Relaxed crystal structures

Tm2FeC4 (Ibam), relaxed in r2SCAN:
{"group": "Ibam", "cell": {"a": 7.413, "b": 9.384, "c": 4.935}, "sites": [["Tm", "8j", 0.1554, 0.3555, 0], ["Fe", "4a", 0, 0, 0.25], ["C", "8j", 0.1601, 0.6298, 0], ["C", "8j", 0.1671, 0.0781, 0]]}

TmFePd6 (Fm-3m), relaxed in r2SCAN:
{"group": "Fm-3m", "cell": {"a": 7.919}, "sites": [["Tm", "4a", 0, 0, 0], ["Fe", "4b", 0.5, 0.5, 0.5], ["Pd", "24d", 0, 0.25, 0.25]]}

TmFePd6 (P4/mmm), relaxed in r2SCAN:
{"group": "P4/mmm", "cell": {"a": 3.97, "c": 7.882}, "sites": [["Tm", "1a", 0, 0, 0], ["Fe", "1b", 0, 0, 0.5], ["Pd", "1c", 0.5, 0.5, 0], ["Pd", "1d", 0.5, 0.5, 0.5], ["Pd", "4i", 0, 0.5, 0.2648]]}

TmFePt6 (P4/mmm), relaxed in r2SCAN:
{"group": "P4/mmm", "cell": {"a": 3.983, "c": 7.925}, "sites": [["Tm", "1a", 0, 0, 0], ["Fe", "1b", 0, 0, 0.5], ["Pt", "1c", 0.5, 0.5, 0], ["Pt", "1d", 0.5, 0.5, 0.5], ["Pt", "4i", 0, 0.5, 0.2643]]}

TmFePt4 (F-43m), relaxed in r2SCAN:
{"group": "F-43m", "cell": {"a": 7.456}, "sites": [["Tm", "4a", 0, 0, 0], ["Fe", "4c", 0.25, 0.25, 0.25], ["Pt", "16e", 0.6244, 0.6244, 0.6244]]}

TmFe2Te4 (P-3m1), relaxed in r2SCAN:
{"group": "P-3m1", "cell": {"a": 4.255, "c": 14.284}, "sites": [["Tm", "1b", 0, 0, 0.5], ["Fe", "2d", "1/3", "2/3", 0.1935], ["Te", "2d", "1/3", "2/3", 0.3783], ["Te", "2d", "1/3", "2/3", 0.8681]]}

TmFeRh2 (Fm-3m), relaxed in r2SCAN:
{"group": "Fm-3m", "cell": {"a": 6.341}, "sites": [["Tm", "4a", 0, 0, 0], ["Fe", "4b", 0.5, 0.5, 0.5], ["Rh", "8c", 0.25, 0.25, 0.25]]}

TmFePd6 (P4/mmm), relaxed in r2SCAN:
{"group": "P4/mmm", "cell": {"a": 3.98, "c": 15.663}, "sites": [["Tm", "2g", 0, 0, 0.1306], ["Fe", "2g", 0, 0, 0.3811], ["Pd", "2h", 0.5, 0.5, 0.1323], ["Pd", "2h", 0.5, 0.5, 0.3821], ["Pd", "2f", 0, 0.5, 0], ["Pd", "2e", 0, 0.5, 0.5], ["Pd", "4i", 0, 0.5, 0.2648]]}

TmFePd6 (P4/mmm), relaxed in r2SCAN:
{"group": "P4/mmm", "cell": {"a": 5.614, "c": 3.941}, "sites": [["Tm", "1a", 0, 0, 0], ["Fe", "1c", 0.5, 0.5, 0], ["Pd", "2f", 0, 0.5, 0], ["Pd", "4k", 0.2596, 0.2596, 0.5]]}
